Relaxed structures from a DFT study of O2 adsorbed on Si-terminated NbSi2(10-12)

They can include metastable forms and reference structures, such as a clean host or a free molecule. Learned potentials proposed many of the starting structures, and made any amorphous part.

A slab (Nb27O2Si60), relaxed in rev-vdW-DF2 with the first 45 atoms held:
89
Lattice="14.3393 0 0 -4.658 10.7008 0 0 0 22.5" pbc="T T F"
Si 10.837 1.617 6
Si 6.56 2.243 6.037
Si -0.275 5.184 6
Si 9.787 5.81 6.037
Si 2.952 8.751 6
Si -1.325 9.377 6.037
Si 13.782 0.504 6.487
Si 2.67 4.071 6.487
Si 5.897 7.638 6.487
Nb 8.364 0.541 6.881
Si 4.105 1.081 6.863
Nb 11.592 4.108 6.881
Si 7.332 4.648 6.863
Nb 0.479 7.674 6.881
Si 10.559 8.215 6.863
Nb 0.284 2.986 7.313
Nb 3.511 6.553 7.313
Nb 6.738 10.12 7.313
Nb 1.702 0.082 7.744
Nb 4.929 3.648 7.744
Nb 8.156 7.215 7.744
Si 9.119 3.031 7.763
Si -1.993 6.598 7.763
Si 1.234 10.165 7.763
Si 12.238 1.901 8.138
Si 1.126 5.468 8.138
Si 4.353 9.035 8.138
Si 6.803 2.023 8.588
Si 2.526 2.649 8.626
Si 10.03 5.59 8.588
Si 5.753 6.216 8.626
Si -1.082 9.157 8.588
Si 8.981 9.783 8.626
Si 9.748 0.911 9.076
Si -1.364 4.478 9.076
Si 1.863 8.045 9.076
Nb 4.331 0.947 9.47
Si 0.071 1.487 9.451
Nb 7.558 4.514 9.47
Si 3.298 5.054 9.451
Nb 10.785 8.081 9.47
Si 6.525 8.621 9.451
Nb 10.589 3.393 9.901
Nb -0.523 6.96 9.901
Nb 2.704 10.526 9.901
Nb 12.002 0.493 10.309
Si 5.088 3.426 10.325
Si 8.299 6.984 10.318
Nb 4.117 7.626 10.313
Si -2.81 10.552 10.318
Nb 0.903 4.067 10.37
Si 8.218 2.308 10.713
Si 11.423 5.875 10.713
Si 0.324 9.456 10.715
Si 2.793 2.396 11.144
Si 12.855 3.093 11.219
Si 5.959 5.997 11.249
Si 9.175 9.556 11.234
Si 4.956 10.204 11.18
Si 1.744 6.702 11.252
Si 5.716 1.326 11.681
Si 8.922 4.89 11.718
Si -2.19 8.468 11.702
Nb 0.297 1.353 12.029
Nb 3.543 4.932 12.025
Nb 6.763 8.515 12.031
Si 2.587 9.066 12.149
Si 10.458 1.899 12.204
Si -0.722 5.459 12.173
Nb 3.345 0.197 12.409
Nb 6.572 3.771 12.418
Nb 9.793 7.337 12.391
Si 12.267 0.189 12.949
Nb 7.958 0.878 12.861
Nb 11.172 4.442 12.877
Si 4.41 7.315 12.957
Nb 0.108 8.03 12.979
Si 1.579 3.335 13.088
Si 4.187 2.619 13.241
Si 7.406 6.198 13.225
Si -3.719 9.758 13.203
Si 1.369 5.631 13.424
Si 12.715 2.51 13.59
Si 8.901 3.284 13.603
Si -2.275 6.859 13.558
Si 4.903 9.7 13.568
Si 1.016 10.494 13.599
O 0.964 7.624 14.722
O 1.356 6.199 15.019

A slab (Nb27O2Si60), relaxed in rev-vdW-DF2 with the first 45 atoms held:
89
Lattice="14.3393 0 0 -4.658 10.7008 0 0 0 22.5" pbc="T T F"
Si 10.837 1.617 6
Si 6.56 2.243 6.037
Si -0.275 5.184 6
Si 9.787 5.81 6.037
Si 2.952 8.751 6
Si -1.325 9.377 6.037
Si 13.782 0.504 6.487
Si 2.67 4.071 6.487
Si 5.897 7.638 6.487
Nb 8.364 0.541 6.881
Si 4.105 1.081 6.863
Nb 11.592 4.108 6.881
Si 7.332 4.648 6.863
Nb 0.479 7.674 6.881
Si 10.559 8.215 6.863
Nb 0.284 2.986 7.313
Nb 3.511 6.553 7.313
Nb 6.738 10.12 7.313
Nb 1.702 0.082 7.744
Nb 4.929 3.648 7.744
Nb 8.156 7.215 7.744
Si 9.119 3.031 7.763
Si -1.993 6.598 7.763
Si 1.234 10.165 7.763
Si 12.238 1.901 8.138
Si 1.126 5.468 8.138
Si 4.353 9.035 8.138
Si 6.803 2.023 8.588
Si 2.526 2.649 8.626
Si 10.03 5.59 8.588
Si 5.753 6.216 8.626
Si -1.082 9.157 8.588
Si 8.981 9.783 8.626
Si 9.748 0.911 9.076
Si -1.364 4.478 9.076
Si 1.863 8.045 9.076
Nb 4.331 0.947 9.47
Si 0.071 1.487 9.451
Nb 7.558 4.514 9.47
Si 3.298 5.054 9.451
Nb 10.785 8.081 9.47
Si 6.525 8.621 9.451
Nb 10.589 3.393 9.901
Nb -0.523 6.96 9.901
Nb 2.704 10.526 9.901
Nb 11.991 0.504 10.32
Si 5.091 3.423 10.325
Nb 0.89 4.061 10.316
Si 8.296 7.003 10.326
Nb 4.129 7.633 10.329
Si -2.805 10.555 10.319
Si 8.222 2.304 10.74
Si 11.457 5.869 10.714
Si 0.339 9.42 10.708
Si 2.729 2.429 11.219
Si 12.829 3.057 11.172
Si 1.734 6.632 11.191
Si 4.941 10.206 11.198
Si 5.984 5.974 11.266
Si 9.169 9.571 11.26
Si 8.993 4.893 11.588
Si 5.7 1.293 11.659
Si -2.169 8.466 11.7
Nb 0.31 1.382 12.046
Nb 3.547 4.931 12.035
Nb 6.752 8.498 12.036
Si 10.398 1.935 12.218
Si -0.652 5.452 12.21
Si 2.555 9.034 12.205
Nb 3.345 0.213 12.407
Nb 6.598 3.744 12.449
Nb 9.82 7.345 12.398
Si 12.246 0.234 12.932
Nb 11.187 4.457 12.882
Nb 0.08 7.981 12.852
Nb 7.888 0.937 12.991
Si 1.182 3.771 12.957
Si 4.383 7.335 12.968
Si 4.123 2.634 13.214
Si 7.508 6.226 13.249
Si -3.674 9.764 13.207
Si 12.884 2.671 13.568
Si 1.664 6.115 13.584
Si -2.191 6.874 13.59
Si 4.913 9.724 13.588
Si 0.889 10.331 13.677
Si 8.813 4.166 13.919
O 7.759 2.852 14.035
O 6.631 0.464 14.568

A slab (Nb27O2Si60), relaxed in rev-vdW-DF2 with the first 45 atoms held:
89
Lattice="14.3393 0 0 -4.658 10.7008 0 0 0 22.5" pbc="T T F"
Si 10.837 1.617 6
Si 6.56 2.243 6.037
Si -0.275 5.184 6
Si 9.787 5.81 6.037
Si 2.952 8.751 6
Si -1.325 9.377 6.037
Si 13.782 0.504 6.487
Si 2.67 4.071 6.487
Si 5.897 7.638 6.487
Nb 8.364 0.541 6.881
Si 4.105 1.081 6.863
Nb 11.592 4.108 6.881
Si 7.332 4.648 6.863
Nb 0.479 7.674 6.881
Si 10.559 8.215 6.863
Nb 0.284 2.986 7.313
Nb 3.511 6.553 7.313
Nb 6.738 10.12 7.313
Nb 1.702 0.082 7.744
Nb 4.929 3.648 7.744
Nb 8.156 7.215 7.744
Si 9.119 3.031 7.763
Si -1.993 6.598 7.763
Si 1.234 10.165 7.763
Si 12.238 1.901 8.138
Si 1.126 5.468 8.138
Si 4.353 9.035 8.138
Si 6.803 2.023 8.588
Si 2.526 2.649 8.626
Si 10.03 5.59 8.588
Si 5.753 6.216 8.626
Si -1.082 9.157 8.588
Si 8.981 9.783 8.626
Si 9.748 0.911 9.076
Si -1.364 4.478 9.076
Si 1.863 8.045 9.076
Nb 4.331 0.947 9.47
Si 0.071 1.487 9.451
Nb 7.558 4.514 9.47
Si 3.298 5.054 9.451
Nb 10.785 8.081 9.47
Si 6.525 8.621 9.451
Nb 10.589 3.393 9.901
Nb -0.523 6.96 9.901
Nb 2.704 10.526 9.901
Nb 12.016 0.5 10.31
Si 5.086 3.421 10.316
Nb 0.892 4.04 10.293
Si 8.315 6.993 10.314
Nb 4.121 7.627 10.322
Si -2.81 10.566 10.335
Si 8.222 2.298 10.708
Si 11.435 5.866 10.705
Si 0.319 9.428 10.733
Si 2.746 2.416 11.247
Si 12.818 3.067 11.188
Si 5.956 5.997 11.246
Si 1.719 6.624 11.181
Si 4.956 10.188 11.156
Si 9.187 9.577 11.251
Si 5.705 1.329 11.691
Si 8.919 4.891 11.713
Si -2.167 8.462 11.7
Nb 0.291 1.398 12.013
Nb 6.772 8.525 12.049
Nb 3.533 4.911 12.061
Si 10.43 1.93 12.186
Si -0.729 5.52 12.193
Si 2.546 9.084 12.16
Nb 3.371 0.18 12.428
Nb 6.572 3.766 12.41
Nb 9.81 7.338 12.394
Nb 7.957 0.911 12.867
Si 1.145 4.153 12.897
Nb 11.177 4.47 12.866
Si 4.445 7.656 12.94
Si 12.284 0.402 12.958
Nb 0.115 8.004 12.963
Si 4.213 2.601 13.236
Si 7.421 6.204 13.208
Si -3.68 9.774 13.206
Si 8.906 3.309 13.629
Si 2.344 6.632 13.565
Si -2.25 6.92 13.63
Si 5.314 10.218 13.584
Si 1.019 10.518 13.619
Si 12.925 2.751 13.683
O 0.367 2.867 13.768
O 1.212 7.227 14.569

A slab (Nb27O2Si60), relaxed in rev-vdW-DF2 with the first 45 atoms held:
89
Lattice="14.3393 0 0 -4.658 10.7008 0 0 0 22.5" pbc="T T F"
Si 10.837 1.617 6
Si 6.56 2.243 6.037
Si -0.275 5.184 6
Si 9.787 5.81 6.037
Si 2.952 8.751 6
Si -1.325 9.377 6.037
Si 13.782 0.504 6.487
Si 2.67 4.071 6.487
Si 5.897 7.638 6.487
Nb 8.364 0.541 6.881
Si 4.105 1.081 6.863
Nb 11.592 4.108 6.881
Si 7.332 4.648 6.863
Nb 0.479 7.674 6.881
Si 10.559 8.215 6.863
Nb 0.284 2.986 7.313
Nb 3.511 6.553 7.313
Nb 6.738 10.12 7.313
Nb 1.702 0.082 7.744
Nb 4.929 3.648 7.744
Nb 8.156 7.215 7.744
Si 9.119 3.031 7.763
Si -1.993 6.598 7.763
Si 1.234 10.165 7.763
Si 12.238 1.901 8.138
Si 1.126 5.468 8.138
Si 4.353 9.035 8.138
Si 6.803 2.023 8.588
Si 2.526 2.649 8.626
Si 10.03 5.59 8.588
Si 5.753 6.216 8.626
Si -1.082 9.157 8.588
Si 8.981 9.783 8.626
Si 9.748 0.911 9.076
Si -1.364 4.478 9.076
Si 1.863 8.045 9.076
Nb 4.331 0.947 9.47
Si 0.071 1.487 9.451
Nb 7.558 4.514 9.47
Si 3.298 5.054 9.451
Nb 10.785 8.081 9.47
Si 6.525 8.621 9.451
Nb 10.589 3.393 9.901
Nb -0.523 6.96 9.901
Nb 2.704 10.526 9.901
Nb 12.004 0.496 10.313
Si 5.086 3.416 10.316
Nb 0.901 4.069 10.329
Si 8.309 6.984 10.316
Nb 4.122 7.624 10.309
Si -2.799 10.557 10.325
Si 8.222 2.304 10.716
Si 11.439 5.863 10.712
Si 0.315 9.439 10.749
Si 2.742 2.424 11.245
Si 12.84 3.077 11.201
Si 5.966 5.992 11.235
Si 1.719 6.673 11.218
Si 9.188 9.568 11.22
Si 4.954 10.199 11.183
Si 5.714 1.326 11.69
Si 8.933 4.894 11.717
Si -2.166 8.442 11.699
Nb 0.306 1.372 12.035
Nb 3.558 4.943 12.034
Nb 6.775 8.512 12.028
Si 10.457 1.891 12.205
Si -0.675 5.452 12.179
Si 2.556 9.045 12.163
Nb 3.351 0.206 12.411
Nb 6.576 3.769 12.405
Nb 9.782 7.357 12.406
Nb 7.966 0.866 12.865
Nb 11.192 4.43 12.858
Si 4.447 7.323 12.938
Si 12.296 0.172 12.959
Si 1.11 3.727 12.957
Nb 0.079 7.996 13.047
Si 4.212 2.625 13.21
Si 7.408 6.201 13.211
Si -3.736 9.782 13.202
Si 1.732 5.961 13.537
Si 12.709 2.5 13.589
Si 8.907 3.274 13.593
Si 4.902 9.69 13.571
Si 1.013 10.494 13.602
Si -2.383 6.798 13.684
O 1.349 7.137 14.561
O -1.277 7.596 14.566
